Relaxed structures from a DFT study of CCHCH2CHCCH2CH2CO adsorbed on Ir(111)

They can include metastable forms and reference structures, such as a clean host or a free molecule. Learned potentials proposed many of the starting structures, and made any amorphous part.

A slab (C8H8Ir96O), relaxed in rev-vdW-DF2 with the first 64 atoms held:
113
Lattice="10.9144 0 0 -5.4572 9.4522 0 0 0 27.5" pbc="T T F"
Ir 1.364 0.788 6
Ir 4.093 0.788 6
Ir 6.822 0.788 6
Ir 9.55 0.788 6
Ir 0 3.151 6
Ir 2.729 3.151 6
Ir 5.457 3.151 6
Ir 8.186 3.151 6
Ir -1.364 5.514 6
Ir 1.364 5.514 6
Ir 4.093 5.514 6
Ir 6.822 5.514 6
Ir -2.729 7.877 6
Ir 0 7.877 6
Ir 2.729 7.877 6
Ir 5.457 7.877 6
Ir 0 0 8.228
Ir 2.729 0 8.228
Ir 5.457 0 8.228
Ir 8.186 0 8.228
Ir -1.364 2.363 8.228
Ir 1.364 2.363 8.228
Ir 4.093 2.363 8.228
Ir 6.822 2.363 8.228
Ir -2.729 4.726 8.228
Ir 0 4.726 8.228
Ir 2.729 4.726 8.228
Ir 5.457 4.726 8.228
Ir -4.093 7.089 8.228
Ir -1.364 7.089 8.228
Ir 1.364 7.089 8.228
Ir 4.093 7.089 8.228
Ir 0 1.575 10.456
Ir 2.729 1.575 10.456
Ir 5.457 1.575 10.456
Ir 8.186 1.575 10.456
Ir -1.364 3.938 10.456
Ir 1.364 3.938 10.456
Ir 4.093 3.938 10.456
Ir 6.822 3.938 10.456
Ir -2.729 6.301 10.456
Ir 0 6.301 10.456
Ir 2.729 6.301 10.456
Ir 5.457 6.301 10.456
Ir -4.093 8.665 10.456
Ir -1.364 8.665 10.456
Ir 1.364 8.665 10.456
Ir 4.093 8.665 10.456
Ir 1.364 0.788 12.684
Ir 4.093 0.788 12.684
Ir 6.822 0.788 12.684
Ir 9.55 0.788 12.684
Ir 0 3.151 12.684
Ir 2.729 3.151 12.684
Ir 5.457 3.151 12.684
Ir 8.186 3.151 12.684
Ir -1.364 5.514 12.684
Ir 1.364 5.514 12.684
Ir 4.093 5.514 12.684
Ir 6.822 5.514 12.684
Ir -2.729 7.877 12.684
Ir 0 7.877 12.684
Ir 2.729 7.877 12.684
Ir 5.457 7.877 12.684
Ir 8.196 0.003 14.893
Ir 4.109 2.349 14.911
Ir -1.367 2.379 14.903
Ir 1.367 2.353 14.883
Ir 6.814 2.361 14.949
Ir -2.722 4.735 14.887
Ir -0.013 4.732 14.892
Ir 2.736 4.721 14.897
Ir 5.48 4.732 14.925
Ir -4.082 7.088 14.917
Ir -1.37 7.086 14.918
Ir 1.36 7.083 14.888
Ir 4.112 7.089 14.89
Ir -5.445 9.445 14.902
Ir -2.722 9.433 14.912
Ir -0.003 9.445 14.898
Ir 8.218 1.531 17.073
Ir 0.015 1.569 17.083
Ir 2.68 1.61 17.06
Ir 5.49 1.571 17.128
Ir 1.362 3.935 17.078
Ir 4.068 3.933 17.076
Ir 6.786 3.91 17.14
Ir 0.057 6.316 17.072
Ir 2.732 6.29 17.069
Ir 5.402 6.298 17.149
Ir 1.424 8.64 17.059
Ir 4.103 8.666 17.066
Ir -1.311 3.914 17.178
Ir -2.692 6.377 17.247
Ir -4.089 8.66 17.229
Ir -1.314 8.698 17.19
C -2.659 4.726 18.396
C -3.648 7.404 18.85
C 4.242 0.052 18.987
C 6.051 6.575 19.147
O 5.03 1.035 19.171
C 7.233 4.295 19.282
H 5.284 7.176 19.668
H 7.382 3.353 19.823
C 6.281 5.276 19.927
H 5.312 4.774 20.082
C -2.816 7.78 20.079
C -2.119 9.134 20.132
H 2.58 0.488 20.151
H -2.071 6.981 20.242
H 6.666 5.521 20.942
H -3.495 7.745 20.952
H -1.537 9.227 21.066

A slab (C8H8Ir96O), relaxed in rev-vdW-DF2 with the first 64 atoms held:
113
Lattice="10.9144 0 0 -5.4572 9.4522 0 0 0 27.5" pbc="T T F"
Ir 1.364 0.788 6
Ir 4.093 0.788 6
Ir 6.822 0.788 6
Ir 9.55 0.788 6
Ir 0 3.151 6
Ir 2.729 3.151 6
Ir 5.457 3.151 6
Ir 8.186 3.151 6
Ir -1.364 5.514 6
Ir 1.364 5.514 6
Ir 4.093 5.514 6
Ir 6.822 5.514 6
Ir -2.729 7.877 6
Ir 0 7.877 6
Ir 2.729 7.877 6
Ir 5.457 7.877 6
Ir 0 0 8.228
Ir 2.729 0 8.228
Ir 5.457 0 8.228
Ir 8.186 0 8.228
Ir -1.364 2.363 8.228
Ir 1.364 2.363 8.228
Ir 4.093 2.363 8.228
Ir 6.822 2.363 8.228
Ir -2.729 4.726 8.228
Ir 0 4.726 8.228
Ir 2.729 4.726 8.228
Ir 5.457 4.726 8.228
Ir -4.093 7.089 8.228
Ir -1.364 7.089 8.228
Ir 1.364 7.089 8.228
Ir 4.093 7.089 8.228
Ir 0 1.575 10.456
Ir 2.729 1.575 10.456
Ir 5.457 1.575 10.456
Ir 8.186 1.575 10.456
Ir -1.364 3.938 10.456
Ir 1.364 3.938 10.456
Ir 4.093 3.938 10.456
Ir 6.822 3.938 10.456
Ir -2.729 6.301 10.456
Ir 0 6.301 10.456
Ir 2.729 6.301 10.456
Ir 5.457 6.301 10.456
Ir -4.093 8.665 10.456
Ir -1.364 8.665 10.456
Ir 1.364 8.665 10.456
Ir 4.093 8.665 10.456
Ir 1.364 0.788 12.684
Ir 4.093 0.788 12.684
Ir 6.822 0.788 12.684
Ir 9.55 0.788 12.684
Ir 0 3.151 12.684
Ir 2.729 3.151 12.684
Ir 5.457 3.151 12.684
Ir 8.186 3.151 12.684
Ir -1.364 5.514 12.684
Ir 1.364 5.514 12.684
Ir 4.093 5.514 12.684
Ir 6.822 5.514 12.684
Ir -2.729 7.877 12.684
Ir 0 7.877 12.684
Ir 2.729 7.877 12.684
Ir 5.457 7.877 12.684
Ir 5.454 0.003 14.891
Ir 1.37 2.348 14.887
Ir -1.359 2.365 14.905
Ir 4.096 2.361 14.888
Ir 6.835 2.373 14.911
Ir -2.717 4.733 14.886
Ir -0.004 4.725 14.883
Ir 2.735 4.726 14.897
Ir 5.484 4.739 14.923
Ir -4.082 7.085 14.916
Ir -1.365 7.079 14.911
Ir 1.361 7.099 14.909
Ir 4.108 7.091 14.898
Ir -5.447 9.439 14.912
Ir -2.731 9.43 14.909
Ir 2.718 9.438 14.933
Ir 8.209 1.54 17.073
Ir 0.031 1.561 17.087
Ir 2.732 1.586 17.072
Ir 5.464 1.611 17.052
Ir 1.371 3.922 17.078
Ir 4.078 3.92 17.075
Ir 6.792 3.904 17.145
Ir 0.062 6.263 17.052
Ir 2.742 6.279 17.075
Ir -1.298 8.678 17.134
Ir 4.111 8.664 17.077
Ir -1.3 3.899 17.185
Ir 5.41 6.302 17.16
Ir -2.691 6.36 17.241
Ir -4.062 8.662 17.236
Ir 1.396 8.662 17.154
C -2.648 4.716 18.401
C -3.608 7.401 18.852
C -0.688 8.71 18.999
C 6.078 6.587 19.154
O 0.549 8.678 19.24
C 7.244 4.297 19.291
H 5.318 7.195 19.678
H 7.393 3.359 19.838
C 6.291 5.282 19.93
H 3.278 0.37 19.955
H 5.316 4.787 20.07
C -2.8 7.754 20.1
C -1.707 8.834 20.099
H -2.345 6.811 20.458
H -3.53 8.052 20.877
H 6.662 5.519 20.952
H -1.191 8.831 21.074

A slab (C8H8Ir96O), relaxed in rev-vdW-DF2 with the first 64 atoms held:
113
Lattice="10.9144 0 0 -5.4572 9.4522 0 0 0 27.5" pbc="T T F"
Ir 1.364 0.788 6
Ir 4.093 0.788 6
Ir 6.822 0.788 6
Ir 9.55 0.788 6
Ir 0 3.151 6
Ir 2.729 3.151 6
Ir 5.457 3.151 6
Ir 8.186 3.151 6
Ir -1.364 5.514 6
Ir 1.364 5.514 6
Ir 4.093 5.514 6
Ir 6.822 5.514 6
Ir -2.729 7.877 6
Ir 0 7.877 6
Ir 2.729 7.877 6
Ir 5.457 7.877 6
Ir 0 0 8.228
Ir 2.729 0 8.228
Ir 5.457 0 8.228
Ir 8.186 0 8.228
Ir -1.364 2.363 8.228
Ir 1.364 2.363 8.228
Ir 4.093 2.363 8.228
Ir 6.822 2.363 8.228
Ir -2.729 4.726 8.228
Ir 0 4.726 8.228
Ir 2.729 4.726 8.228
Ir 5.457 4.726 8.228
Ir -4.093 7.089 8.228
Ir -1.364 7.089 8.228
Ir 1.364 7.089 8.228
Ir 4.093 7.089 8.228
Ir 0 1.575 10.456
Ir 2.729 1.575 10.456
Ir 5.457 1.575 10.456
Ir 8.186 1.575 10.456
Ir -1.364 3.938 10.456
Ir 1.364 3.938 10.456
Ir 4.093 3.938 10.456
Ir 6.822 3.938 10.456
Ir -2.729 6.301 10.456
Ir 0 6.301 10.456
Ir 2.729 6.301 10.456
Ir 5.457 6.301 10.456
Ir -4.093 8.665 10.456
Ir -1.364 8.665 10.456
Ir 1.364 8.665 10.456
Ir 4.093 8.665 10.456
Ir 1.364 0.788 12.684
Ir 4.093 0.788 12.684
Ir 6.822 0.788 12.684
Ir 9.55 0.788 12.684
Ir 0 3.151 12.684
Ir 2.729 3.151 12.684
Ir 5.457 3.151 12.684
Ir 8.186 3.151 12.684
Ir -1.364 5.514 12.684
Ir 1.364 5.514 12.684
Ir 4.093 5.514 12.684
Ir 6.822 5.514 12.684
Ir -2.729 7.877 12.684
Ir 0 7.877 12.684
Ir 2.729 7.877 12.684
Ir 5.457 7.877 12.684
Ir 1.364 2.349 14.891
Ir -1.356 2.358 14.893
Ir 4.087 2.365 14.941
Ir 6.816 2.371 14.888
Ir -2.731 4.739 14.887
Ir 0.001 4.729 14.894
Ir 2.749 4.72 14.903
Ir 5.461 4.74 14.916
Ir -4.088 7.082 14.937
Ir -1.38 7.098 14.916
Ir 1.367 7.086 14.889
Ir 4.123 7.076 14.911
Ir -5.435 9.427 14.924
Ir -0.015 9.443 14.897
Ir 2.732 9.449 14.892
Ir -2.735 9.45 14.886
Ir -0.035 1.597 17.074
Ir 5.514 1.576 17.064
Ir 8.189 1.571 17.076
Ir -1.352 3.927 17.073
Ir 1.36 3.921 17.074
Ir 4.093 3.91 17.113
Ir 6.871 3.902 17.06
Ir 0.035 6.274 17.073
Ir 2.692 6.318 17.064
Ir -1.284 8.634 17.131
Ir 1.384 8.662 17.076
Ir 4.055 8.687 17.07
Ir 2.721 1.604 17.165
Ir -2.671 6.243 17.163
Ir -4.162 8.642 17.268
Ir 5.43 6.268 17.409
C 2.737 0.048 18.392
C 6.478 7.388 18.88
C 4.74 5.548 19.135
O 4.217 4.401 19.194
C -3.145 6.7 19.185
C -1.805 8.868 19.273
H -3.29 5.747 19.723
H 4.761 8.403 19.724
H 4.378 0.052 19.792
C -2.127 7.553 19.941
C 5.541 7.689 20.037
H -1.195 6.98 20.075
C 4.909 6.345 20.409
H 3.932 6.437 20.912
H 6.087 8.137 20.886
H -2.513 7.761 20.963
H 5.559 5.753 21.077

A slab (C8H8Ir96O), relaxed in rev-vdW-DF2 with the first 64 atoms held:
113
Lattice="10.9144 0 0 -5.4572 9.4522 0 0 0 27.5" pbc="T T F"
Ir 1.364 0.788 6
Ir 4.093 0.788 6
Ir 6.822 0.788 6
Ir 9.55 0.788 6
Ir 0 3.151 6
Ir 2.729 3.151 6
Ir 5.457 3.151 6
Ir 8.186 3.151 6
Ir -1.364 5.514 6
Ir 1.364 5.514 6
Ir 4.093 5.514 6
Ir 6.822 5.514 6
Ir -2.729 7.877 6
Ir 0 7.877 6
Ir 2.729 7.877 6
Ir 5.457 7.877 6
Ir 0 0 8.228
Ir 2.729 0 8.228
Ir 5.457 0 8.228
Ir 8.186 0 8.228
Ir -1.364 2.363 8.228
Ir 1.364 2.363 8.228
Ir 4.093 2.363 8.228
Ir 6.822 2.363 8.228
Ir -2.729 4.726 8.228
Ir 0 4.726 8.228
Ir 2.729 4.726 8.228
Ir 5.457 4.726 8.228
Ir -4.093 7.089 8.228
Ir -1.364 7.089 8.228
Ir 1.364 7.089 8.228
Ir 4.093 7.089 8.228
Ir 0 1.575 10.456
Ir 2.729 1.575 10.456
Ir 5.457 1.575 10.456
Ir 8.186 1.575 10.456
Ir -1.364 3.938 10.456
Ir 1.364 3.938 10.456
Ir 4.093 3.938 10.456
Ir 6.822 3.938 10.456
Ir -2.729 6.301 10.456
Ir 0 6.301 10.456
Ir 2.729 6.301 10.456
Ir 5.457 6.301 10.456
Ir -4.093 8.665 10.456
Ir -1.364 8.665 10.456
Ir 1.364 8.665 10.456
Ir 4.093 8.665 10.456
Ir 1.364 0.788 12.684
Ir 4.093 0.788 12.684
Ir 6.822 0.788 12.684
Ir 9.55 0.788 12.684
Ir 0 3.151 12.684
Ir 2.729 3.151 12.684
Ir 5.457 3.151 12.684
Ir 8.186 3.151 12.684
Ir -1.364 5.514 12.684
Ir 1.364 5.514 12.684
Ir 4.093 5.514 12.684
Ir 6.822 5.514 12.684
Ir -2.729 7.877 12.684
Ir 0 7.877 12.684
Ir 2.729 7.877 12.684
Ir 5.457 7.877 12.684
Ir 5.479 -0.001 14.892
Ir 1.363 2.365 14.89
Ir 4.108 2.367 14.887
Ir 6.837 2.36 14.909
Ir 9.543 2.358 14.917
Ir -2.717 4.71 14.901
Ir 0.003 4.725 14.889
Ir 2.735 4.743 14.912
Ir 5.471 4.733 14.934
Ir -1.354 7.078 14.902
Ir 1.384 7.098 14.935
Ir 4.1 7.09 14.88
Ir 6.819 7.082 14.889
Ir -2.727 9.446 14.892
Ir 2.729 9.441 14.905
Ir 5.443 9.436 14.915
Ir 0.094 1.568 17.06
Ir 2.752 1.573 17.075
Ir 5.437 1.562 17.064
Ir 1.363 3.927 17.075
Ir 4.086 3.892 17.069
Ir 6.799 3.957 17.11
Ir -2.72 6.317 17.077
Ir -0.034 6.267 17.083
Ir -4.027 8.672 17.072
Ir -1.353 8.654 17.073
Ir -1.334 3.896 17.211
Ir 2.682 6.261 17.154
Ir 5.504 6.293 17.168
Ir 1.31 8.671 17.177
Ir 4.122 8.728 17.224
Ir 8.203 1.58 17.253
C 4.167 7.087 18.395
C 8.689 0.289 18.821
C 8.474 3.011 18.855
O 7.386 3.708 19.083
C 2.011 8.965 19.186
C 3.16 6.67 19.299
H -0.3 1.02 19.473
H 6.722 0.132 19.715
H 3.317 5.731 19.841
C 9.576 0.973 19.858
C 2.239 7.666 19.965
C 9.072 2.397 20.123
H 1.267 7.183 20.156
H -1.037 3.039 20.516
H 9.62 0.39 20.796
H 8.256 2.394 20.864
H 2.663 7.914 20.963

A slab (C8H8Ir96O), relaxed in rev-vdW-DF2 with the first 64 atoms held:
113
Lattice="10.9144 0 0 -5.4572 9.4522 0 0 0 27.5" pbc="T T F"
Ir 1.364 0.788 6
Ir 4.093 0.788 6
Ir 6.822 0.788 6
Ir 9.55 0.788 6
Ir 0 3.151 6
Ir 2.729 3.151 6
Ir 5.457 3.151 6
Ir 8.186 3.151 6
Ir -1.364 5.514 6
Ir 1.364 5.514 6
Ir 4.093 5.514 6
Ir 6.822 5.514 6
Ir -2.729 7.877 6
Ir 0 7.877 6
Ir 2.729 7.877 6
Ir 5.457 7.877 6
Ir 0 0 8.228
Ir 2.729 0 8.228
Ir 5.457 0 8.228
Ir 8.186 0 8.228
Ir -1.364 2.363 8.228
Ir 1.364 2.363 8.228
Ir 4.093 2.363 8.228
Ir 6.822 2.363 8.228
Ir -2.729 4.726 8.228
Ir 0 4.726 8.228
Ir 2.729 4.726 8.228
Ir 5.457 4.726 8.228
Ir -4.093 7.089 8.228
Ir -1.364 7.089 8.228
Ir 1.364 7.089 8.228
Ir 4.093 7.089 8.228
Ir 0 1.575 10.456
Ir 2.729 1.575 10.456
Ir 5.457 1.575 10.456
Ir 8.186 1.575 10.456
Ir -1.364 3.938 10.456
Ir 1.364 3.938 10.456
Ir 4.093 3.938 10.456
Ir 6.822 3.938 10.456
Ir -2.729 6.301 10.456
Ir 0 6.301 10.456
Ir 2.729 6.301 10.456
Ir 5.457 6.301 10.456
Ir -4.093 8.665 10.456
Ir -1.364 8.665 10.456
Ir 1.364 8.665 10.456
Ir 4.093 8.665 10.456
Ir 1.364 0.788 12.684
Ir 4.093 0.788 12.684
Ir 6.822 0.788 12.684
Ir 9.55 0.788 12.684
Ir 0 3.151 12.684
Ir 2.729 3.151 12.684
Ir 5.457 3.151 12.684
Ir 8.186 3.151 12.684
Ir -1.364 5.514 12.684
Ir 1.364 5.514 12.684
Ir 4.093 5.514 12.684
Ir 6.822 5.514 12.684
Ir -2.729 7.877 12.684
Ir 0 7.877 12.684
Ir 2.729 7.877 12.684
Ir 5.457 7.877 12.684
Ir 1.365 2.365 14.892
Ir 4.108 2.368 14.888
Ir 6.838 2.359 14.91
Ir 9.553 2.351 14.905
Ir -2.725 4.737 14.902
Ir -0.004 4.735 14.902
Ir 2.738 4.739 14.896
Ir 5.466 4.73 14.884
Ir -1.37 7.076 14.913
Ir 1.383 7.096 14.938
Ir 4.096 7.093 14.905
Ir 6.824 7.078 14.903
Ir -2.722 9.443 14.892
Ir 0.02 9.437 14.916
Ir 5.451 9.437 14.912
Ir 2.736 9.451 14.887
Ir 0.052 1.604 17.073
Ir 2.748 1.586 17.072
Ir 5.438 1.596 17.075
Ir -1.364 3.929 17.082
Ir 1.368 3.932 17.075
Ir 4.105 3.922 17.062
Ir 6.827 3.939 17.074
Ir -0.014 6.275 17.088
Ir 5.449 6.285 17.127
Ir -4.031 8.705 17.056
Ir -1.356 8.675 17.068
Ir 8.199 1.609 17.181
Ir 2.706 6.242 17.171
Ir 1.322 8.639 17.16
Ir 4.204 8.641 17.242
Ir -2.745 6.309 17.286
C 8.257 0.03 18.403
C 4.697 7.262 18.787
C 3.383 6.647 19.16
C -2.822 6.485 19.329
C 1.957 8.801 19.313
H -4.604 8.491 19.567
H 3.516 5.677 19.673
C 5.751 7.576 19.845
H 6.298 5.456 19.927
O -1.779 6.618 19.938
H 1.217 9.382 19.874
C 2.393 7.504 19.959
C 6.766 6.433 20.128
H 1.496 6.902 20.178
H 5.24 7.813 20.798
H 2.845 7.754 20.945
H 7.067 6.467 21.187
